Relaxed surfaces of BaGe2P2 (P42mc)

Miller indices refer to the conventional cell with roughly a = 7.6 Å, c = 8.5 Å. A slab's termination, or an adsorbate's site, needn't be the most stable one. Unless it was free, the lattice is the bulk crystal's, which may come from another functional.

A (100) slab with BaGe4 beyond the crystal's formula (Ba9Ge20P16), relaxed in r2SCAN+rVV10:
45
Lattice="7.6239 0 0 0 8.4958 0 0 0 31.0478" pbc="T T F"
Ge 2.499 6.929 7.475
Ge 5.125 6.929 7.475
Ba 0 4.542 7.914
Ge 1.314 0.309 8.625
Ge 6.31 0.309 8.625
Ge 3.812 3.251 8.781
P 1.815 2.264 9.745
P 5.809 2.264 9.745
P 1.838 6.535 9.808
P 5.786 6.535 9.808
Ge 3.812 5.327 10.384
Ba 3.812 0.392 11.593
Ba 0 4.311 11.707
Ba 0 0.105 11.932
Ge 3.812 5.351 12.936
P 1.912 6.54 13.495
P 5.712 6.54 13.495
P 1.803 2.306 13.613
P 5.821 2.306 13.613
Ge 3.812 3.265 14.243
Ge 1.275 1.105 15.524
Ge 6.349 1.105 15.524
Ba 0 4.594 15.524
Ge 2.532 7.485 15.524
Ge 5.092 7.485 15.524
Ge 3.812 3.265 16.805
P 1.803 2.306 17.435
P 5.821 2.306 17.435
P 1.912 6.54 17.553
P 5.712 6.54 17.553
Ge 3.812 5.351 18.111
Ba 0 0.105 19.116
Ba 0 4.311 19.341
Ba 3.812 0.392 19.455
Ge 3.812 5.327 20.664
P 1.838 6.535 21.239
P 5.786 6.535 21.239
P 1.815 2.264 21.303
P 5.809 2.264 21.303
Ge 3.812 3.251 22.266
Ge 1.314 0.309 22.423
Ge 6.31 0.309 22.423
Ba 0 4.542 23.134
Ge 2.499 6.929 23.572
Ge 5.125 6.929 23.572

A (100) slab with Ba4P2 beyond the crystal's formula (Ba14Ge20P22, net moment 2 μB), relaxed in r2SCAN+rVV10:
56
Lattice="11.415 0 0 1.2313 11.3484 0 0 0 28.4874" pbc="T T F"
Ge 5.844 10.501 8.596
P 6.333 2.999 8.683
P 6.445 8.379 8.698
P 3.75 11.219 8.699
Ge 6.498 0.803 9.056
Ba 3.494 2.539 10.194
Ba 9.116 8.848 10.327
Ba 6.267 5.682 10.45
Ba 0.222 0.003 10.823
Ba 8.887 2.956 10.84
Ba 4.002 8.668 10.827
Ge 1.313 6.292 11.352
Ge 6.44 0.67 11.647
P 8.62 0.029 12.217
P 3.458 5.664 12.161
P 0.93 8.494 12.167
P 0.47 2.851 12.304
P 6.062 2.89 12.253
P 9.146 5.846 12.287
P 2.914 0.158 12.385
P 6.796 8.441 12.378
Ge 11.294 5.051 12.938
Ge 6.195 10.6 12.986
Ge 8.947 1.125 14.244
Ge 11.356 1.653 14.244
Ba 3.303 3.047 14.244
Ge 7.178 3.013 14.244
Ge 7.93 5.379 14.244
Ge 3.76 6.729 14.244
Ge 6.194 7.229 14.244
Ba 9.735 8.576 14.244
Ge 2.035 8.681 14.244
Ge 2.856 11.048 14.244
Ge 11.294 5.051 15.549
Ge 6.195 10.6 15.502
P 2.914 0.158 16.103
P 6.796 8.441 16.109
P 0.47 2.851 16.184
P 6.062 2.89 16.234
P 9.146 5.846 16.2
P 8.62 0.029 16.27
P 3.458 5.664 16.326
P 0.93 8.494 16.32
Ge 6.44 0.67 16.841
Ge 1.313 6.292 17.136
Ba 8.887 2.956 17.647
Ba 0.222 0.003 17.665
Ba 4.002 8.668 17.66
Ba 6.267 5.682 18.037
Ba 9.116 8.848 18.16
Ba 3.494 2.539 18.293
Ge 6.498 0.803 19.431
P 6.333 2.999 19.804
P 6.445 8.379 19.79
P 3.75 11.219 19.788
Ge 5.844 10.501 19.891

A (100) slab with Ba5P2 beyond the crystal's formula (Ba22Ge34P36), relaxed in r2SCAN+rVV10:
92
Lattice="8.4958 0 0 0 15.2478 0 0 0 34.6149" pbc="T T F"
Ge 6.002 11.436 7.711
P 7.227 9.492 7.951
P 7.227 13.379 7.951
Ba 4.455 8.867 9.135
Ba 4.455 14.005 9.135
Ba 8.48 11.436 10.114
Ba 8.374 7.743 10.193
Ba 8.374 15.129 10.193
Ba 0.094 3.812 10.29
Ge 5.072 3.812 10.55
Ge 5.112 11.436 10.998
P 6.274 1.93 11.375
P 6.274 5.694 11.375
P 2.177 1.804 11.533
P 2.177 5.82 11.533
P 2.212 9.438 11.622
P 6.309 9.56 11.631
P 6.309 13.312 11.631
P 2.212 13.434 11.622
Ge 3.212 3.812 12.181
Ge 3.12 11.436 12.38
Ba 4.389 0.066 13.366
Ge 0.918 1.311 13.444
Ge 7.251 2.521 13.419
Ge 7.251 5.103 13.419
Ge 0.918 6.313 13.444
Ba 4.389 7.558 13.366
Ge 0.941 8.876 13.514
Ge 0.941 13.996 13.514
Ge 7.325 10.151 13.604
Ge 7.325 12.72 13.604
Ge 3.066 3.812 14.747
Ge 3.009 11.436 14.872
P 2.105 1.794 15.371
P 2.105 5.83 15.371
P 2.12 9.368 15.445
P 2.12 13.503 15.445
P 6.379 1.906 15.484
P 6.379 5.718 15.484
P 6.347 9.509 15.576
P 6.347 13.363 15.576
Ge 5.172 3.812 16.028
Ge 5.153 11.436 16.056
Ba 8.424 0.006 17.307
Ba 4.179 0.069 17.307
Ba 0.16 3.812 17.307
Ba 4.179 7.555 17.307
Ba 8.424 7.618 17.307
Ba 0.128 11.436 17.307
Ge 5.172 3.812 18.587
Ge 5.153 11.436 18.559
P 6.347 9.509 19.038
P 6.347 13.363 19.038
P 6.379 1.906 19.131
P 6.379 5.718 19.131
P 2.105 1.794 19.244
P 2.105 5.83 19.244
P 2.12 9.368 19.17
P 2.12 13.503 19.17
Ge 3.009 11.436 19.743
Ge 3.066 3.812 19.868
Ge 7.325 10.151 21.011
Ge 7.325 12.72 21.011
Ge 0.941 8.876 21.101
Ge 0.941 13.996 21.101
Ba 4.389 0.066 21.249
Ge 0.918 1.311 21.171
Ge 7.251 2.521 21.196
Ge 7.251 5.103 21.196
Ge 0.918 6.313 21.171
Ba 4.389 7.558 21.249
Ge 3.12 11.436 22.235
Ge 3.212 3.812 22.433
P 2.212 9.438 22.993
P 6.309 9.56 22.984
P 6.309 13.312 22.984
P 2.212 13.434 22.993
P 2.177 1.804 23.082
P 2.177 5.82 23.082
P 6.274 1.93 23.24
P 6.274 5.694 23.24
Ge 5.112 11.436 23.617
Ge 5.072 3.812 24.065
Ba 0.094 3.812 24.325
Ba 8.374 7.743 24.422
Ba 8.374 15.129 24.422
Ba 8.48 11.436 24.501
Ba 4.455 8.867 25.48
Ba 4.455 14.005 25.48
P 7.227 9.492 26.664
P 7.227 13.379 26.664
Ge 6.002 11.436 26.904

A (100) slab with Ba3 beyond the crystal's formula (Ba11Ge16P16, net moment 2.5 μB), relaxed in r2SCAN+rVV10:
43
Lattice="7.6239 0 0 0 8.4958 0 0 0 31.0478" pbc="T T F"
Ba 0 4.242 7.995
Ba 3.812 0.219 8.413
Ba 0 0.021 8.564
Ge 3.812 5.11 8.776
P 1.948 6.332 9.593
P 5.676 6.332 9.593
P 1.812 2.275 9.824
P 5.812 2.275 9.824
Ge 3.812 3.317 10.477
Ge 1.281 0.974 11.72
Ge 6.343 0.974 11.72
Ge 2.52 7.307 11.672
Ge 5.104 7.307 11.672
Ba 0 4.464 11.763
Ge 3.812 3.12 13.028
P 1.776 2.172 13.633
P 5.848 2.172 13.633
P 1.889 6.432 13.739
P 5.735 6.432 13.739
Ge 3.812 5.237 14.264
Ba 3.812 0.204 15.524
Ba 0 4.228 15.524
Ba 0 8.475 15.524
Ge 3.812 5.237 16.784
P 1.889 6.432 17.309
P 5.735 6.432 17.309
P 1.776 2.172 17.415
P 5.848 2.172 17.415
Ge 3.812 3.12 18.02
Ge 1.281 0.974 19.328
Ge 6.343 0.974 19.328
Ba 0 4.464 19.285
Ge 2.52 7.307 19.376
Ge 5.104 7.307 19.376
Ge 3.812 3.317 20.571
P 1.812 2.275 21.223
P 5.812 2.275 21.223
P 1.948 6.332 21.455
P 5.676 6.332 21.455
Ge 3.812 5.11 22.271
Ba 0 0.021 22.484
Ba 3.812 0.219 22.635
Ba 0 4.242 23.053
